Relaxed structures: PtAg5

Films of PtAg5 with (10-10) faces were cut to different thicknesses. Each has the bulk's composition, and bare surfaces. Indices refer to the conventional cell of the ordered crystal (P-62m). On the hexagonal axes of the simpler crystal in which Ag and Pt aren't told apart, (10-10) is of the type {11-20}. The in-plane lattice was held at the bulk's, and all atoms relaxed.

The (10-10) surface of PtAg5 (P-62m), 4.3 Å film, relaxed in r2SCAN:
6
Lattice="4.9792 0 0 0 4.7203 0 0 0 15.8403" pbc="T T F"
Ag 3.332 2.36 6.545
Ag 4.948 0 6.554
Pt 2.465 0 7.92
Ag 0.892 2.36 7.92
Ag 4.948 0 9.286
Ag 3.332 2.36 9.296

The (10-10) surface of PtAg5 (P-62m), 4.3 Å film, relaxed in PBEsol:
6
Lattice="4.9201 0 0 0 4.6734 0 0 0 15.8403" pbc="T T F"
Ag 4.889 0 6.565
Ag 3.295 2.337 6.559
Pt 2.434 0 7.92
Ag 0.877 2.337 7.92
Ag 4.889 0 9.275
Ag 3.295 2.337 9.282

The (10-10) surface of PtAg5 (P-62m), 8.5 Å film, relaxed in r2SCAN:
12
Lattice="4.9792 0 0 0 4.7203 0 0 0 20.1007" pbc="T T F"
Ag 3.337 2.36 6.539
Ag 4.942 0 6.572
Ag 0.878 2.36 7.84
Pt 2.472 0 7.878
Ag 3.291 2.36 9.32
Ag 0.017 0 9.354
Ag 2.507 0 10.747
Ag 0.802 2.36 10.781
Pt 4.962 0 12.223
Ag 3.368 2.36 12.261
Ag 2.452 0 13.529
Ag 0.847 2.36 13.561

The (10-10) surface of PtAg5 (P-62m), 8.5 Å film, relaxed in PBEsol:
12
Lattice="4.9201 0 0 0 4.6734 0 0 0 20.1007" pbc="T T F"
Ag 4.887 0 6.602
Ag 3.297 2.337 6.579
Pt 2.444 0 7.903
Ag 0.863 2.337 7.871
Ag 3.255 2.337 9.332
Ag 0.014 0 9.357
Ag 2.474 0 10.743
Ag 0.795 2.337 10.768
Pt 4.904 0 12.197
Ag 3.323 2.337 12.23
Ag 2.426 0 13.499
Ag 0.837 2.337 13.521

The (10-10) surface of PtAg5 (P-62m), 12.8 Å film, relaxed in r2SCAN:
18
Lattice="4.9792 0 0 0 4.7203 0 0 0 24.3612" pbc="T T F"
Ag 4.935 0 6.539
Ag 3.322 2.36 6.483
Pt 2.47 0 7.829
Ag 0.871 2.36 7.801
Ag 0.018 0 9.33
Ag 3.297 2.36 9.271
Ag 2.504 0 10.74
Ag 0.813 2.36 10.76
Pt 0.019 0 12.181
Ag 3.352 2.36 12.181
Ag 2.504 0 13.621
Ag 0.813 2.36 13.601
Ag 0.018 0 15.031
Ag 3.297 2.36 15.09
Pt 2.47 0 16.532
Ag 0.871 2.36 16.56
Ag 4.935 0 17.823
Ag 3.322 2.36 17.878

The (10-10) surface of PtAg5 (P-62m), 12.8 Å film, relaxed in PBEsol:
18
Lattice="4.9201 0 0 0 4.6734 0 0 0 24.3612" pbc="T T F"
Ag 4.88 0 6.597
Ag 3.285 2.337 6.551
Pt 2.443 0 7.881
Ag 0.858 2.337 7.859
Ag 3.259 2.337 9.311
Ag 0.018 0 9.362
Ag 2.475 0 10.756
Ag 0.8 2.337 10.773
Pt 0.021 0 12.181
Ag 3.304 2.337 12.181
Ag 2.475 0 13.605
Ag 0.8 2.337 13.588
Ag 0.018 0 14.999
Ag 3.259 2.337 15.05
Pt 2.443 0 16.48
Ag 0.858 2.337 16.503
Ag 4.88 0 17.764
Ag 3.285 2.337 17.81

The (10-10) surface of PtAg5 (P-62m), 17.0 Å film, relaxed in r2SCAN:
24
Lattice="4.9792 0 0 0 4.7203 0 0 0 28.6216" pbc="T T F"
Ag 4.941 0 6.532
Ag 3.333 2.36 6.487
Pt 2.474 0 7.835
Ag 0.875 2.36 7.793
Ag 0.016 0 9.311
Ag 3.294 2.36 9.262
Ag 2.498 0 10.732
Ag 0.808 2.36 10.743
Pt 0.003 0 12.159
Ag 3.351 2.36 12.159
Ag 2.488 0 13.601
Ag 0.815 2.36 13.569
Ag 4.978 0 15.02
Ag 3.305 2.36 15.053
Pt 2.492 0 16.463
Ag 0.861 2.36 16.463
Ag 0.008 0 17.89
Ag 3.297 2.36 17.878
Ag 2.505 0 19.31
Ag 0.805 2.36 19.36
Pt 4.964 0 20.786
Ag 3.365 2.36 20.828
Ag 2.451 0 22.089
Ag 0.843 2.36 22.135

The (10-10) surface of PtAg5 (P-62m), 17.0 Å film, relaxed in PBEsol:
24
Lattice="4.9201 0 0 0 4.6734 0 0 0 28.6216" pbc="T T F"
Ag 4.885 0 6.618
Ag 3.296 2.337 6.583
Pt 2.445 0 7.913
Ag 0.862 2.337 7.878
Ag 3.26 2.337 9.329
Ag 0.012 0 9.37
Ag 2.466 0 10.774
Ag 0.801 2.337 10.784
Pt 0.002 0 12.184
Ag 3.307 2.337 12.184
Ag 2.458 0 13.611
Ag 0.807 2.337 13.582
Ag 4.918 0 15.011
Ag 3.267 2.337 15.039
Pt 2.462 0 16.438
Ag 0.847 2.337 16.438
Ag 0.006 0 17.848
Ag 3.261 2.337 17.838
Ag 2.472 0 19.252
Ag 0.8 2.337 19.292
Pt 4.905 0 20.708
Ag 3.322 2.337 20.744
Ag 2.424 0 22.004
Ag 0.836 2.337 22.039
